Relaxed structures: R-3m B(01-12) on I4/mmm Sr4P2O(001)

1 cell of B(01-12) on 1 of Sr4P2O(001), with [01-1-1] along [010]; the film is strained by −2.0% and −4.8% in the plane and +1.2% along its normal. The learned potential PET-MAD placed the film on the substrate, for up to three pairs of terminations. DFT then relaxed up to 6 Å on each side of the interface, with the rest of the substrate held and the rest of the film rigid, and the same atoms of each slab alone.

The interface (B60O3P6Sr12), relaxed in r2SCAN+rVV10:
81
Lattice="4.796 0 0 0 4.796 0 0 0 53.76" pbc="T T F"
Sr 0.003 0.01 6.878
P 2.391 2.393 7.445
O 4.795 4.795 9.471
Sr 2.397 0 9.588
Sr 4.793 2.398 9.591
P 2.398 2.398 11.799
Sr 0 0 12.435
Sr 2.398 2.398 14.827
P 0 0 15.463
Sr 2.398 0 17.617
Sr 0 2.398 17.617
O 2.398 2.398 17.617
P 0 0 19.772
Sr 2.398 2.398 20.409
Sr 0 0 22.8
P 2.398 2.398 23.436
O 0 0.002 25.383
Sr 2.405 0.002 25.503
Sr 0.076 2.4 25.566
P 2.623 2.401 27.633
Sr 4.289 0.004 28.483
B 2.438 2.404 29.645
B 1.021 1.61 30.198
B 1.021 3.2 30.197
B 2.503 0.895 30.761
B 2.503 3.914 30.76
B 3.376 2.405 31.169
B 0.144 2.405 31.394
B 1.042 0.97 31.816
B 1.042 3.841 31.815
B 2.567 1.558 32.441
B 2.567 3.253 32.44
B 1.09 2.406 32.849
B 0.158 0.008 33.278
B 3.469 0.87 33.646
B 3.47 3.942 33.644
B 0.202 1.442 34.316
B 0.204 3.368 34.312
B 1.096 0.007 34.745
B 2.69 0.004 34.909
B 3.575 1.443 35.347
B 3.579 3.374 35.342
B 0.32 0.864 36.001
B 0.326 3.942 35.998
B 3.637 4.793 36.375
B 2.682 2.409 36.83
B 1.207 1.545 37.206
B 1.198 3.261 37.208
B 2.743 0.963 37.857
B 2.74 3.831 37.861
B 3.627 2.405 38.298
B 0.425 2.401 38.462
B 1.313 0.976 38.895
B 1.31 3.841 38.9
B 2.857 1.544 39.551
B 2.85 3.262 39.553
B 1.372 2.395 39.928
B 0.417 0.011 40.383
B 3.729 0.863 40.761
B 3.738 3.943 40.759
B 0.474 1.433 41.414
B 0.478 3.361 41.41
B 1.361 0.007 41.851
B 2.956 0.004 42.014
B 3.844 3.374 42.448
B 3.841 1.443 42.453
B 0.607 0.87 43.095
B 0.607 3.938 43.093
B 3.931 0.006 43.478
B 2.98 2.403 43.918
B 1.512 1.546 44.299
B 1.512 3.26 44.297
B 3.036 0.946 44.931
B 3.035 3.857 44.93
B 3.932 2.402 45.39
B 0.706 2.404 45.533
B 1.54 0.867 45.99
B 1.54 3.934 45.993
B 3.009 1.591 46.523
B 3.01 3.211 46.525
B 1.666 2.401 46.919

The strained slab of R-3m B(01-12) alone (B60), relaxed in r2SCAN+rVV10:
60
Lattice="4.796 0 0 0 4.796 0 0 0 30.24" pbc="T T F"
B 2.49 2.409 6.575
B 1.162 1.609 6.926
B 1.161 3.209 6.926
B 2.62 0.884 7.512
B 2.62 3.934 7.511
B 3.471 2.409 7.949
B 0.232 2.409 8.074
B 1.125 0.962 8.541
B 1.125 3.856 8.539
B 2.641 1.559 9.196
B 2.641 3.259 9.195
B 1.168 2.409 9.557
B 0.234 0.012 10.015
B 3.546 0.875 10.389
B 3.547 3.945 10.386
B 0.278 1.445 11.043
B 0.28 3.373 11.039
B 1.174 0.011 11.484
B 2.769 0.008 11.647
B 3.654 1.448 12.085
B 3.657 3.378 12.081
B 0.398 0.868 12.739
B 0.404 3.947 12.736
B 3.715 0.001 13.114
B 2.761 2.414 13.569
B 1.285 1.549 13.944
B 1.277 3.265 13.947
B 2.822 0.967 14.596
B 2.818 3.835 14.599
B 3.705 2.409 15.036
B 0.503 2.406 15.2
B 1.391 0.98 15.633
B 1.388 3.845 15.638
B 2.935 1.549 16.289
B 2.929 3.266 16.292
B 1.45 2.399 16.667
B 0.495 0.016 17.122
B 3.807 0.867 17.5
B 3.816 3.947 17.497
B 0.556 3.365 18.149
B 0.552 1.437 18.152
B 1.44 0.011 18.589
B 3.034 0.008 18.753
B 3.919 1.448 19.191
B 3.922 3.378 19.186
B 0.685 0.874 19.834
B 0.685 3.942 19.831
B 4.009 0.011 20.217
B 3.058 2.407 20.657
B 1.59 1.55 21.038
B 1.591 3.264 21.035
B 3.114 0.951 21.669
B 3.113 3.861 21.668
B 4.01 2.406 22.129
B 0.784 2.408 22.271
B 1.618 0.871 22.728
B 1.619 3.939 22.731
B 3.087 1.596 23.262
B 3.089 3.215 23.264
B 1.744 2.406 23.658
